Relaxed structures: I41md TaP(001) on Fm-3m KBr(100)

10 cells of TaP(001) on 5 of KBr(100), with [130] along [01-3]; the film is strained by −1.4% and −1.4% in the plane and +1.5% along its normal. The learned potential PET-MAD placed the film on the substrate, for up to three pairs of terminations. DFT then relaxed up to 6 Å on each side of the interface, with the rest of the substrate held and the rest of the film rigid, and the same atoms of each slab alone.

The interface (30 Br, 30 K, 50 P and 50 Ta atoms), relaxed in r2SCAN+rVV10:
160
Lattice="4.6282 9.2563 0 -9.2563 4.6282 0 0 0 44.8" pbc="T T F"
K -2.313 2.314 6.633
Br -4.628 4.626 6.616
Br 0 4.626 6.616
K -6.941 6.942 6.633
K -2.313 6.942 6.633
K 2.315 6.942 6.633
Br -4.628 9.254 6.616
Br 0 9.254 6.616
Br 4.628 9.254 6.616
K -2.313 11.57 6.633
Br -2.319 2.313 9.897
K -9.245 4.636 9.887
K -4.617 4.636 9.887
K 0.012 4.636 9.887
Br -6.947 6.941 9.897
Br -2.319 6.941 9.897
Br 2.31 6.941 9.897
K -4.617 9.264 9.887
K 0.012 9.264 9.887
Br -2.319 11.569 9.897
Br 0 0 13.167
K -2.314 2.314 13.167
Br -4.628 4.628 13.167
Br 0 4.628 13.167
K -6.942 6.942 13.167
K -2.314 6.942 13.167
K 2.314 6.942 13.167
Br -4.628 9.256 13.167
Br 0 9.256 13.167
K -2.314 11.57 13.167
K 0 0 16.44
Br -2.314 2.314 16.44
K -4.628 4.628 16.44
K 0 4.628 16.44
Br -6.942 6.942 16.44
Br -2.314 6.942 16.44
Br 2.314 6.942 16.44
K -4.628 9.256 16.44
K 0 9.256 16.44
Br -2.314 11.57 16.44
Br -4.611 4.616 19.647
Br -9.224 4.672 19.646
Br -0.042 9.214 19.645
Br -4.654 9.273 19.649
K -2.318 11.572 19.593
Br -0.004 4.63 19.727
K -2.335 2.259 19.792
K -2.368 6.934 19.771
K -6.897 6.953 19.772
K 2.324 7 19.797
Br -2.319 11.576 22.731
K -4.63 4.328 22.834
K -8.96 4.707 22.839
K -0.31 9.19 22.839
K -4.634 9.565 22.838
K -0.015 4.621 22.924
Br -2.354 1.986 23.223
Br 2.333 7.284 23.252
Br -2.713 6.84 23.413
Br -6.539 7.042 23.409
Ta 3.699 7.425 25.836
Ta 0.944 11.095 25.832
Ta -2.308 11.573 25.775
Ta -0.48 1.409 25.915
Ta -3.209 5.102 25.889
Ta -6.487 5.531 25.852
Ta 0.498 7.852 25.907
Ta -2.756 8.358 25.852
Ta -6.031 8.786 25.891
Ta 0.008 4.629 26.043
P -5.077 3.691 26.704
P 1.893 6.024 26.75
P -1.372 6.511 26.744
P -4.62 6.944 26.703
P -7.867 7.378 26.747
P 2.32 9.26 26.748
P -0.902 9.731 26.729
P -4.165 10.198 26.705
P -3.71 13.413 26.733
P -1.878 3.236 26.75
Ta -4.852 5.319 28.623
Ta -4.389 8.569 28.623
Ta -0.693 11.345 28.64
Ta -3.92 11.8 28.642
Ta -2.079 1.618 28.656
Ta 1.631 4.399 28.651
Ta -1.615 4.862 28.65
Ta -8.085 5.776 28.653
Ta 2.093 7.643 28.655
Ta -1.156 8.113 28.651
P -0.223 3.006 29.634
P -3.469 3.469 29.629
P -6.699 3.932 29.63
P 0.238 6.255 29.633
P -3.008 6.716 29.626
P -6.232 7.173 29.626
P 3.943 9.024 29.634
P 0.7 9.493 29.633
P -2.542 9.956 29.629
P -5.772 10.421 29.629
Ta -1.844 3.242 31.53
Ta -5.084 3.704 31.53
Ta -8.323 4.167 31.53
Ta 1.859 6.019 31.53
Ta -1.381 6.481 31.53
Ta -4.621 6.944 31.53
Ta -7.86 7.407 31.53
Ta 2.321 9.258 31.53
Ta -0.918 9.721 31.53
Ta -4.158 10.184 31.53
P -0.454 1.391 32.501
P -3.694 1.854 32.501
P 0.009 4.631 32.501
P -3.231 5.093 32.501
P -6.471 5.556 32.501
P 0.471 7.87 32.501
P -2.768 8.333 32.501
P -6.008 8.796 32.501
P -2.305 11.573 32.501
P -5.545 12.036 32.501
Ta -0.218 3.009 34.386
Ta -3.458 3.472 34.386
Ta -6.698 3.935 34.386
Ta 0.245 6.249 34.386
Ta -2.995 6.712 34.386
Ta -6.235 7.174 34.386
Ta 3.947 9.026 34.386
Ta 0.707 9.489 34.386
Ta -2.532 9.951 34.386
Ta -5.772 10.414 34.386
P -2.07 1.621 35.375
P 1.633 4.398 35.375
P -1.607 4.861 35.375
P -4.847 5.323 35.375
P -8.086 5.786 35.375
P 2.096 7.637 35.375
P -1.144 8.1 35.375
P -4.384 8.563 35.375
P -0.681 11.34 35.375
P -3.921 11.803 35.375
Ta -0.448 1.381 37.316
Ta -3.688 1.844 37.316
Ta 0.015 4.62 37.316
Ta -3.225 5.083 37.316
Ta -6.465 5.546 37.316
Ta 0.478 7.86 37.316
Ta -2.762 8.323 37.316
Ta -6.002 8.786 37.316
Ta -2.299 11.563 37.316
Ta -5.539 12.025 37.316
P -1.839 3.234 38.265
P -5.079 3.697 38.265
P -8.319 4.16 38.265
P 1.863 6.011 38.265
P -1.376 6.474 38.265
P -4.616 6.937 38.265
P -7.856 7.399 38.265
P 2.326 9.251 38.265
P -0.914 9.714 38.265
P -4.153 10.176 38.265

The strained slab of I41md TaP(001) alone (50 P and 50 Ta atoms), relaxed in r2SCAN+rVV10:
100
Lattice="4.6282 9.2563 0 -9.2563 4.6282 0 0 0 25.6" pbc="T T F"
Ta -0.45 1.39 6.539
Ta -3.69 1.853 6.539
Ta 0.013 4.63 6.539
Ta -3.227 5.093 6.539
Ta -6.467 5.555 6.539
Ta 0.475 7.87 6.539
Ta -2.764 8.333 6.539
Ta -6.004 8.796 6.539
Ta -2.302 11.572 6.539
Ta -5.541 12.035 6.539
P -1.839 3.241 7.404
P -5.078 3.704 7.404
P -8.318 4.167 7.405
P 1.864 6.019 7.404
P -1.376 6.481 7.404
P -4.616 6.944 7.404
P -7.855 7.407 7.404
P 2.327 9.258 7.404
P -0.913 9.721 7.405
P -4.153 10.184 7.405
Ta -2.07 1.622 9.316
Ta 1.632 4.399 9.316
Ta -1.607 4.862 9.316
Ta -4.847 5.324 9.316
Ta -8.087 5.787 9.316
Ta 2.095 7.638 9.316
Ta -1.145 8.101 9.316
Ta -4.384 8.564 9.316
Ta -0.682 11.341 9.316
Ta -3.921 11.804 9.316
P -0.219 3.01 10.303
P -3.458 3.473 10.304
P -6.698 3.936 10.304
P 0.244 6.25 10.303
P -2.996 6.713 10.304
P -6.235 7.176 10.304
P 3.946 9.027 10.304
P 0.707 9.49 10.304
P -2.533 9.953 10.304
P -5.773 10.415 10.304
Ta -1.839 3.242 12.199
Ta -5.078 3.705 12.199
Ta -8.318 4.167 12.199
Ta 1.864 6.019 12.199
Ta -1.376 6.481 12.199
Ta -4.615 6.944 12.199
Ta -7.855 7.407 12.199
Ta 2.327 9.258 12.199
Ta -0.913 9.721 12.199
Ta -4.153 10.184 12.199
P -0.449 1.391 13.17
P -3.689 1.854 13.17
P 0.014 4.631 13.17
P -3.226 5.094 13.17
P -6.465 5.556 13.17
P 0.477 7.87 13.17
P -2.763 8.333 13.17
P -6.003 8.796 13.17
P -2.3 11.573 13.17
P -5.54 12.036 13.17
Ta -0.213 3.009 15.055
Ta -3.453 3.472 15.055
Ta -6.692 3.935 15.055
Ta 0.25 6.249 15.055
Ta -2.99 6.712 15.055
Ta -6.229 7.175 15.055
Ta 3.953 9.026 15.055
Ta 0.713 9.489 15.055
Ta -2.527 9.951 15.055
Ta -5.767 10.414 15.055
P -2.064 1.621 16.044
P 1.638 4.398 16.044
P -1.601 4.861 16.044
P -4.841 5.323 16.044
P -8.081 5.786 16.044
P 2.101 7.638 16.044
P -1.139 8.1 16.044
P -4.378 8.563 16.044
P -0.676 11.34 16.044
P -3.916 11.803 16.044
Ta -0.443 1.381 17.985
Ta -3.682 1.844 17.985
Ta 0.02 4.62 17.985
Ta -3.22 5.083 17.985
Ta -6.459 5.546 17.985
Ta 0.483 7.86 17.985
Ta -2.757 8.323 17.985
Ta -5.997 8.786 17.985
Ta -2.294 11.563 17.985
Ta -5.534 12.026 17.985
P -1.834 3.234 18.934
P -5.074 3.697 18.934
P -8.313 4.16 18.934
P 1.869 6.011 18.934
P -1.371 6.474 18.934
P -4.611 6.937 18.934
P -7.851 7.4 18.934
P 2.332 9.251 18.934
P -0.908 9.714 18.934
P -4.148 10.177 18.934
